Relaxed structures from a DFT study of SiH(NMe2)3 adsorbed on amorphous SiO2 with 4.1 OH per nm²

They can include metastable forms and reference structures, such as a clean host or a free molecule. Learned potentials proposed many of the starting structures, and made any amorphous part.

A slab (C6H31N3O60Si30), relaxed in r2SCAN+rVV10 with the first 34 atoms held:
130
Lattice="12.0481 0 0 -0.1842 12.0409 0 0 0 32" pbc="T T F"
H 6.495 8.504 5
H 1.397 2.37 5.221
H 5.891 4.253 5.189
H 11.44 11.547 5.236
O 0.269 11.591 5.618
O 0.771 2.226 5.933
O 8.161 3.645 6.092
H 10.633 4.226 6.212
Si 6.606 3.958 6.436
Si 6.571 8.685 6.449
Si 0.771 0.764 6.654
O 7.192 10.182 6.744
H 2.94 4.14 6.884
Si 9.444 3.98 7.027
O 5.941 2.668 7.147
O 7.549 7.546 7.092
O 5.076 8.57 7.086
O 2.237 0.405 7.21
O 6.488 5.182 7.481
O 9.145 0.083 7.704
O 11.695 0.874 7.784
O 9.067 5.368 7.81
O 3.884 10.753 7.875
O 9.703 2.679 7.951
Si 7.654 6.183 7.968
Si 7.948 10.878 8
Si 3.326 0.06 8.346
Si 10.2 1.178 8.301
Si 4.285 9.267 8.312
O 8.806 9.659 8.647
O 2.967 8.441 8.835
O 6.863 11.426 9.101
O 5.329 9.28 9.562
O 2.308 11.819 9.685
Si 3.007 4.287 8.33
O 2.972 5.882 8.472
O 4.469 1.168 8.663
Si 5.365 2.519 8.668
O 4.383 3.752 8.986
O 1.806 3.556 9.145
O 7.317 6.416 9.533
Si 2.837 7.022 9.576
O 6.533 2.635 9.802
O 10.354 1.094 9.904
Si 9.193 9.476 10.22
O 1.395 6.816 10.294
O 10.671 10.012 10.527
O 11.733 3.263 10.563
O 4.134 7.018 10.567
Si 1.299 3.302 10.664
O 9.002 7.957 10.705
Si 7.104 11.492 10.707
O 9.051 3.174 10.795
Si 10.457 2.348 10.937
Si 4.965 8.388 10.903
O 7.962 0.865 11.021
Si 7.61 2.437 11.004
Si 7.659 7.079 10.959
Si 2.013 0.274 11.139
O 8.166 10.356 11.107
O 1.96 1.912 11.232
O 0.34 11.785 11.39
O 6.41 7.993 11.485
O 1.699 4.584 11.611
O 5.863 11.339 11.737
Si 1.165 6.125 11.75
Si 11.419 10.585 11.84
O 3.978 9.232 11.856
O 7.926 6.043 12.162
O 2.785 11.598 12.241
O 10.741 1.82 12.429
O 11.708 6.142 12.364
O 0.229 9.318 12.373
O 7.107 2.759 12.509
O 1.961 7.164 12.732
Si 3.379 10.258 12.948
O 10.392 11.241 12.928
Si 1.167 8.45 13.374
Si 5.948 11.298 13.389
Si 10.305 0.717 13.535
H 3.458 4.529 13.538
H 8.026 10.485 13.604
H 2.03 1.445 13.736
Si 8.234 6.479 13.713
O 9.686 7.231 13.696
O 8.717 0.927 13.771
Si 11.169 6.621 13.848
Si 7.377 1.858 13.863
O 2.288 9.491 13.885
O 7.125 10.288 13.886
O 4.569 10.677 13.939
O 6.198 0.752 13.968
H 1.292 3.699 14.093
H 7.023 8.349 14.121
H 4.957 3.934 14.275
C 4.068 4.554 14.441
O 7.095 7.41 14.353
O 0.146 7.762 14.436
O 8.365 5.14 14.63
H 4.403 5.587 14.599
C 2.153 0.964 14.706
H 1.521 12.007 14.66
H 3.227 0.855 14.899
O 11.047 0.906 14.935
H 9.293 4.986 14.9
O 11.028 5.375 14.862
H 7.59 3.719 15.032
H 11.934 1.304 15.147
O 7.312 2.787 15.162
H 11.77 4.993 15.423
Si 1.725 3.472 15.49
N 3.307 4.073 15.585
N 1.478 1.761 15.733
N 0.682 4.299 16.622
H 4.954 3.369 16.701
H 11.264 2.784 16.778
C 4.083 4.024 16.812
H 1.95 5.973 16.751
H 1.121 0.194 17.09
C 1.653 1.15 17.051
H 4.445 5.022 17.09
H 2.711 0.958 17.267
C 11.6 3.673 17.31
C 1.129 5.515 17.301
H 10.761 4.376 17.36
H 0.306 6.235 17.359
H 3.473 3.647 17.638
H 1.252 1.792 17.833
H 11.859 3.396 18.338
H 1.467 5.302 18.322

A slab (C6H31N3O60Si30), relaxed in r2SCAN+rVV10 with the first 34 atoms held:
130
Lattice="12.0481 0 0 -0.1842 12.0409 0 0 0 32" pbc="T T F"
H 6.495 8.504 5
H 1.397 2.37 5.221
H 5.891 4.253 5.189
H 11.44 11.547 5.236
O 0.269 11.591 5.618
O 0.771 2.226 5.933
O 8.161 3.645 6.092
H 10.633 4.226 6.212
Si 6.606 3.958 6.436
Si 6.571 8.685 6.449
Si 0.771 0.764 6.654
O 7.192 10.182 6.744
H 2.94 4.14 6.884
Si 9.444 3.98 7.027
O 5.941 2.668 7.147
O 7.549 7.546 7.092
O 5.076 8.57 7.086
O 2.237 0.405 7.21
O 6.488 5.182 7.481
O 9.145 0.083 7.704
O 11.695 0.874 7.784
O 9.067 5.368 7.81
O 3.884 10.753 7.875
O 9.703 2.679 7.951
Si 7.654 6.183 7.968
Si 7.948 10.878 8
Si 3.326 0.06 8.346
Si 10.2 1.178 8.301
Si 4.285 9.267 8.312
O 8.806 9.659 8.647
O 2.967 8.441 8.835
O 6.863 11.426 9.101
O 5.329 9.28 9.562
O 2.308 11.819 9.685
Si 3.006 4.288 8.33
O 2.973 5.882 8.473
O 4.469 1.167 8.663
Si 5.365 2.519 8.668
O 4.382 3.752 8.986
O 1.806 3.558 9.145
O 7.318 6.415 9.534
Si 2.837 7.023 9.577
O 6.533 2.635 9.802
O 10.354 1.093 9.904
Si 9.193 9.477 10.22
O 1.395 6.817 10.295
O 10.671 10.011 10.527
O 11.733 3.263 10.562
O 4.133 7.019 10.568
Si 1.299 3.302 10.664
O 9.002 7.957 10.706
Si 7.104 11.492 10.707
O 9.051 3.174 10.795
Si 10.457 2.347 10.936
Si 4.966 8.388 10.903
O 7.963 0.865 11.02
Si 7.61 2.437 11.004
Si 7.659 7.079 10.96
Si 2.014 0.275 11.138
O 8.167 10.357 11.106
O 1.961 1.912 11.23
O 0.34 11.786 11.389
O 6.411 7.992 11.485
O 1.698 4.585 11.611
O 5.864 11.339 11.737
Si 1.165 6.126 11.752
Si 11.421 10.585 11.839
O 3.979 9.233 11.857
O 7.928 6.043 12.164
O 2.785 11.598 12.24
O 10.742 1.819 12.429
O 11.709 6.144 12.367
O 0.234 9.319 12.37
O 7.109 2.757 12.51
O 1.962 7.163 12.734
Si 3.38 10.26 12.949
O 10.396 11.239 12.928
Si 1.169 8.451 13.373
Si 5.949 11.297 13.389
Si 10.307 0.715 13.535
H 3.456 4.517 13.506
H 8.027 10.487 13.61
H 2.018 1.453 13.725
Si 8.236 6.479 13.714
O 9.688 7.232 13.699
O 8.719 0.922 13.769
Si 7.381 1.856 13.863
Si 11.171 6.625 13.852
O 2.29 9.493 13.885
O 7.125 10.286 13.885
O 4.57 10.68 13.94
O 6.201 0.751 13.969
H 1.287 3.705 14.087
H 7.024 8.349 14.121
H 4.948 3.882 14.218
C 4.08 4.526 14.399
O 7.096 7.41 14.353
O 0.147 7.768 14.437
O 8.369 5.141 14.633
H 4.447 5.549 14.553
H 1.512 12.014 14.65
C 2.146 0.97 14.694
H 3.221 0.859 14.88
O 11.049 0.907 14.934
H 9.296 4.992 14.91
O 11.035 5.381 14.87
H 7.599 3.718 15.029
H 11.934 1.311 15.146
O 7.322 2.786 15.161
H 11.78 5.007 15.43
Si 1.735 3.478 15.48
N 3.323 4.065 15.554
N 1.478 1.769 15.725
N 0.714 4.316 16.621
H 4.975 3.341 16.652
H 2.001 5.976 16.74
H 11.287 2.812 16.798
C 4.113 4.006 16.772
C 1.662 1.159 17.042
H 4.492 5 17.044
H 1.137 0.199 17.082
H 2.722 0.974 17.254
C 11.634 3.701 17.323
C 1.178 5.529 17.295
H 10.801 4.409 17.379
H 0.364 6.259 17.355
H 3.508 3.639 17.605
H 1.259 1.798 17.825
H 11.902 3.426 18.35
H 1.519 5.314 18.314

A slab (C6H31N3O60Si30), relaxed in r2SCAN+rVV10 with the first 34 atoms held:
130
Lattice="12.0481 0 0 -0.1842 12.0409 0 0 0 32" pbc="T T F"
H 6.495 8.504 5
H 1.397 2.37 5.221
H 5.891 4.253 5.189
H 11.44 11.547 5.236
O 0.269 11.591 5.618
O 0.771 2.226 5.933
O 8.161 3.645 6.092
H 10.633 4.226 6.212
Si 6.606 3.958 6.436
Si 6.571 8.685 6.449
Si 0.771 0.764 6.654
O 7.192 10.182 6.744
H 2.94 4.14 6.884
Si 9.444 3.98 7.027
O 5.941 2.668 7.147
O 7.549 7.546 7.092
O 5.076 8.57 7.086
O 2.237 0.405 7.21
O 6.488 5.182 7.481
O 9.145 0.083 7.704
O 11.695 0.874 7.784
O 9.067 5.368 7.81
O 3.884 10.753 7.875
O 9.703 2.679 7.951
Si 7.654 6.183 7.968
Si 7.948 10.878 8
Si 3.326 0.06 8.346
Si 10.2 1.178 8.301
Si 4.285 9.267 8.312
O 8.806 9.659 8.647
O 2.967 8.441 8.835
O 6.863 11.426 9.101
O 5.329 9.28 9.562
O 2.308 11.819 9.685
Si 3.015 4.295 8.331
O 3.008 5.891 8.466
O 4.471 1.165 8.661
Si 5.366 2.516 8.668
O 4.386 3.748 8.988
O 1.809 3.59 9.156
O 7.32 6.417 9.537
Si 2.848 7.022 9.577
O 6.533 2.627 9.804
O 10.354 1.094 9.902
Si 9.201 9.47 10.213
O 1.408 6.788 10.289
O 10.694 9.983 10.485
O 11.735 3.275 10.558
O 4.133 7.032 10.581
Si 1.303 3.312 10.673
O 8.999 7.958 10.714
Si 7.114 11.492 10.704
O 9.051 3.181 10.775
Si 10.459 2.359 10.918
Si 4.96 8.404 10.912
O 7.968 0.865 11.034
Si 7.616 2.439 11.002
Si 7.653 7.083 10.965
Si 2.015 0.285 11.142
O 8.189 10.365 11.101
O 1.959 1.919 11.223
O 0.337 11.789 11.364
O 6.407 8 11.49
O 1.7 4.575 11.644
O 5.874 11.327 11.729
Si 1.186 6.123 11.759
Si 11.441 10.566 11.793
O 3.975 9.264 11.854
O 7.93 6.054 12.176
O 0.264 9.319 12.336
O 2.771 11.63 12.27
O 10.729 1.815 12.407
O 11.724 6.145 12.366
O 7.136 2.768 12.513
O 1.977 7.179 12.722
O 10.37 11.202 12.854
Si 3.38 10.287 12.96
H 3.655 4.854 13.366
Si 1.19 8.466 13.363
Si 5.966 11.287 13.38
Si 10.312 0.664 13.462
H 8.036 10.436 13.529
H 4.648 6.287 13.687
Si 8.248 6.488 13.724
O 9.711 7.21 13.727
O 8.763 0.95 13.807
Si 11.202 6.631 13.848
Si 7.405 1.863 13.862
H 5.335 4.664 13.884
O 2.297 9.508 13.89
O 7.146 10.273 13.864
O 4.585 10.691 13.941
O 6.249 0.74 13.951
C 4.424 5.267 14.021
H 7.067 8.387 14.125
O 7.134 7.448 14.36
O 0.153 7.794 14.417
H 3.617 1.5 14.61
O 8.366 5.147 14.644
O 11.245 0.712 14.78
H 1.567 4.687 14.842
O 11.116 5.377 14.886
H 7.589 3.726 15.033
H 9.27 4.999 14.972
H 11.965 4.968 15.127
H 4.73 2.732 15.245
O 7.346 2.785 15.164
H 11.177 1.46 15.375
N 3.975 5.258 15.399
C 3.936 2.038 15.514
H 1.433 1.209 15.78
Si 2.591 4.422 15.928
N 2.838 2.746 16.142
H 5.283 6.757 16.084
H 4.366 1.298 16.2
C 4.966 5.742 16.343
H 5.864 5.109 16.355
H 1.23 6.768 16.412
C 1.783 1.861 16.59
H 0.936 2.438 16.971
H 2.13 1.212 17.404
N 1.919 5.033 17.377
H 4.547 5.754 17.351
C 1.4 6.386 17.419
H 2.098 7.072 17.92
H 0.447 6.427 17.961
H 2.648 3.505 18.61
C 2.188 4.489 18.693
H 1.262 4.395 19.274
H 2.869 5.136 19.264
